Relaxed surfaces of Co8Ga (I4/mmm)

Miller indices refer to the conventional cell with roughly a = 7.5 Å, c = 3.5 Å. A slab's termination, or an adsorbate's site, needn't be the most stable one. Unless it was free, the lattice is the bulk crystal's, which may come from another functional.

A (301) slab (40 Co and 5 Ga atoms, net moment 70.7 μB), relaxed in r2SCAN:
45
Lattice="7.5103 0 0 3.7551 6.5071 0 0 0 22.2688" pbc="T T F"
Ga 3.755 3.571 6.74
Co 2.502 1.425 7.136
Co 5.008 1.425 7.136
Co 6.299 3.606 7.099
Co 8.721 3.606 7.099
Co 5.006 5.735 7.117
Co 10.014 5.735 7.117
Co 7.51 5.779 7.103
Co 7.51 1.437 7.158
Co 7.51 4.37 9.033
Co 2.55 0.01 9.062
Co 4.96 0.01 9.062
Co 1.303 2.195 9.065
Co 3.755 2.169 9.099
Co 6.207 2.195 9.065
Co 5.038 4.297 9.094
Co 9.982 4.297 9.094
Ga 3.755 6.501 9.18
Co 3.755 0.761 11.069
Co 2.551 2.893 11.134
Co 4.96 2.893 11.134
Ga 7.51 2.893 11.134
Co 6.207 5.083 11.071
Co 8.813 5.083 11.071
Co 1.303 0.704 11.197
Co 6.207 0.704 11.197
Co 3.755 5.026 11.2
Ga 7.51 5.793 13.089
Co 7.51 1.417 13.235
Co 2.472 1.489 13.175
Co 5.038 1.489 13.175
Co 3.755 3.618 13.17
Co 6.207 3.592 13.204
Co 8.813 3.592 13.204
Co 4.96 5.777 13.207
Co 10.061 5.777 13.207
Co 7.51 4.35 15.111
Co 5.008 4.362 15.133
Co 10.013 4.362 15.133
Co 7.51 0.008 15.166
Co 2.504 0.052 15.152
Co 5.006 0.052 15.152
Co 6.299 2.18 15.17
Co 8.721 2.18 15.17
Ga 3.755 2.216 15.529

A (301) slab with CO2H added as an adsorbate (1 C, 40 Co, 5 Ga, 1 H and 2 O atoms, net moment 70.7 μB), relaxed in r2SCAN with the first 27 atoms held:
49
Lattice="7.5103 0 0 3.7551 6.5071 0 0 0 22.2688" pbc="T T F"
Ga 3.755 3.571 5.49
Co 6.299 3.606 5.849
Co 8.721 3.606 5.849
Co 2.502 1.425 5.886
Co 5.008 1.425 5.886
Co 7.51 1.437 5.908
Co 5.006 5.735 5.867
Co 10.014 5.735 5.867
Co 7.51 5.779 5.853
Co 2.55 0.01 7.812
Co 4.96 0.01 7.812
Co 1.303 2.195 7.815
Co 3.755 2.169 7.849
Co 6.207 2.195 7.815
Co 5.038 4.297 7.844
Co 9.982 4.297 7.844
Co 7.51 4.37 7.783
Ga 3.755 6.501 7.93
Co 3.755 0.761 9.819
Co 6.207 5.083 9.821
Co 8.813 5.083 9.821
Co 1.303 0.704 9.947
Co 6.207 0.704 9.947
Co 2.551 2.893 9.884
Co 4.96 2.893 9.884
Ga 7.51 2.893 9.884
Co 3.755 5.026 9.95
Co 2.467 1.482 11.927
Co 5.036 1.497 11.898
Co 3.749 3.62 11.904
Co 6.204 3.598 11.932
Co 8.81 3.601 11.939
Ga 7.493 5.799 11.857
Co 7.504 1.413 11.98
Co 4.949 5.78 12.005
Co 10.065 5.782 11.957
Co 4.995 0.051 13.867
Co 6.274 2.179 13.891
Co 8.717 2.232 13.864
Co 5 4.305 13.933
Co 7.489 4.332 13.866
Co 9.965 4.389 13.88
Co 2.523 0.029 13.987
Co 7.473 0.08 14.006
Ga 3.741 2.225 14.201
C 5.214 5.141 15.585
O 4.952 6.401 15.657
H 5.778 3.68 16.594
O 5.571 4.612 16.752

A (301) slab with CO2H added as an adsorbate (1 C, 40 Co, 5 Ga, 1 H and 2 O atoms, net moment 71.3 μB), relaxed in r2SCAN with the first 27 atoms held:
49
Lattice="7.5103 0 0 3.7551 6.5071 0 0 0 22.2688" pbc="T T F"
Ga 3.755 3.571 5.49
Co 6.299 3.606 5.849
Co 8.721 3.606 5.849
Co 2.502 1.425 5.886
Co 5.008 1.425 5.886
Co 7.51 1.437 5.908
Co 5.006 5.735 5.867
Co 10.014 5.735 5.867
Co 7.51 5.779 5.853
Co 2.55 0.01 7.812
Co 4.96 0.01 7.812
Co 1.303 2.195 7.815
Co 3.755 2.169 7.849
Co 6.207 2.195 7.815
Co 5.038 4.297 7.844
Co 9.982 4.297 7.844
Co 7.51 4.37 7.783
Ga 3.755 6.501 7.93
Co 3.755 0.761 9.819
Co 6.207 5.083 9.821
Co 8.813 5.083 9.821
Co 1.303 0.704 9.947
Co 6.207 0.704 9.947
Co 2.551 2.893 9.884
Co 4.96 2.893 9.884
Ga 7.51 2.893 9.884
Co 3.755 5.026 9.95
Ga 7.507 5.803 11.806
Co 2.473 1.492 11.906
Co 5.048 1.492 11.908
Co 6.201 3.604 11.924
Co 8.823 3.606 11.935
Co 7.517 1.411 11.977
Co 3.751 3.631 11.959
Co 4.958 5.781 11.984
Co 10.068 5.779 11.996
Co 7.507 4.369 13.825
Co 2.53 0.052 13.902
Co 4.961 0.057 13.889
Co 6.318 2.228 13.876
Co 8.724 2.229 13.883
Co 0.039 0.035 14
Co 5.019 4.356 13.987
Co 9.977 4.383 14.004
Ga 3.771 2.212 14.201
C 4.344 5.014 15.621
O 10.639 5.434 15.697
H 5.884 4.69 16.623
O 4.985 5.012 16.788

A (301) slab with CO2H added as an adsorbate (1 C, 40 Co, 5 Ga, 1 H and 2 O atoms, net moment 71.4 μB), relaxed in r2SCAN with the first 27 atoms held:
49
Lattice="7.5103 0 0 3.7551 6.5071 0 0 0 22.2688" pbc="T T F"
Ga 3.755 3.571 5.49
Co 6.299 3.606 5.849
Co 8.721 3.606 5.849
Co 2.502 1.425 5.886
Co 5.008 1.425 5.886
Co 7.51 1.437 5.908
Co 5.006 5.735 5.867
Co 10.014 5.735 5.867
Co 7.51 5.779 5.853
Co 2.55 0.01 7.812
Co 4.96 0.01 7.812
Co 1.303 2.195 7.815
Co 3.755 2.169 7.849
Co 6.207 2.195 7.815
Co 5.038 4.297 7.844
Co 9.982 4.297 7.844
Co 7.51 4.37 7.783
Ga 3.755 6.501 7.93
Co 3.755 0.761 9.819
Co 6.207 5.083 9.821
Co 8.813 5.083 9.821
Co 1.303 0.704 9.947
Co 6.207 0.704 9.947
Co 2.551 2.893 9.884
Co 4.96 2.893 9.884
Ga 7.51 2.893 9.884
Co 3.755 5.026 9.95
Ga 7.505 5.793 11.82
Co 2.472 1.495 11.901
Co 5.035 1.497 11.904
Co 3.771 3.637 11.933
Co 8.817 3.6 11.921
Co 7.511 1.413 11.984
Co 6.194 3.611 11.953
Co 4.938 5.784 12.026
Co 10.067 5.8 11.979
Co 7.532 4.357 13.84
Co 2.54 0.061 13.873
Co 4.989 0.06 13.891
Co 6.29 2.225 13.859
Co 8.723 2.222 13.878
Co 9.986 4.355 13.855
Co 7.489 0.045 14.041
Co 5.03 4.374 14.012
Ga 3.743 2.213 14.194
O 5.102 4.604 16.005
O 3.799 6.431 16.006
C 4.469 5.527 16.572
H 4.498 5.552 17.67

A (301) slab with CO2H added as an adsorbate (1 C, 40 Co, 5 Ga, 1 H and 2 O atoms, net moment 71.5 μB), relaxed in r2SCAN with the first 27 atoms held:
49
Lattice="7.5103 0 0 3.7551 6.5071 0 0 0 22.2688" pbc="T T F"
Ga 3.755 3.571 5.49
Co 6.299 3.606 5.849
Co 8.721 3.606 5.849
Co 2.502 1.425 5.886
Co 5.008 1.425 5.886
Co 7.51 1.437 5.908
Co 5.006 5.735 5.867
Co 10.014 5.735 5.867
Co 7.51 5.779 5.853
Co 2.55 0.01 7.812
Co 4.96 0.01 7.812
Co 1.303 2.195 7.815
Co 3.755 2.169 7.849
Co 6.207 2.195 7.815
Co 5.038 4.297 7.844
Co 9.982 4.297 7.844
Co 7.51 4.37 7.783
Ga 3.755 6.501 7.93
Co 3.755 0.761 9.819
Co 6.207 5.083 9.821
Co 8.813 5.083 9.821
Co 1.303 0.704 9.947
Co 6.207 0.704 9.947
Co 2.551 2.893 9.884
Co 4.96 2.893 9.884
Ga 7.51 2.893 9.884
Co 3.755 5.026 9.95
Ga 7.513 5.79 11.82
Co 2.472 1.492 11.909
Co 5.036 1.489 11.895
Co 6.194 3.599 11.932
Co 8.827 3.602 11.941
Co 7.5 1.412 11.967
Co 3.751 3.64 11.969
Co 4.961 5.786 11.981
Co 10.067 5.77 11.991
Co 7.486 4.337 13.82
Co 2.571 0.058 13.897
Co 4.988 0.064 13.869
Co 6.304 2.203 13.89
Co 8.711 2.201 13.864
Co 7.5 0.026 13.964
Co 5.02 4.388 13.96
Co 9.955 4.361 13.998
Ga 3.771 2.215 14.187
O 4.529 5.592 15.698
O 10.066 4.591 16.044
C 3.594 5.135 16.45
H 3.748 5.246 17.531
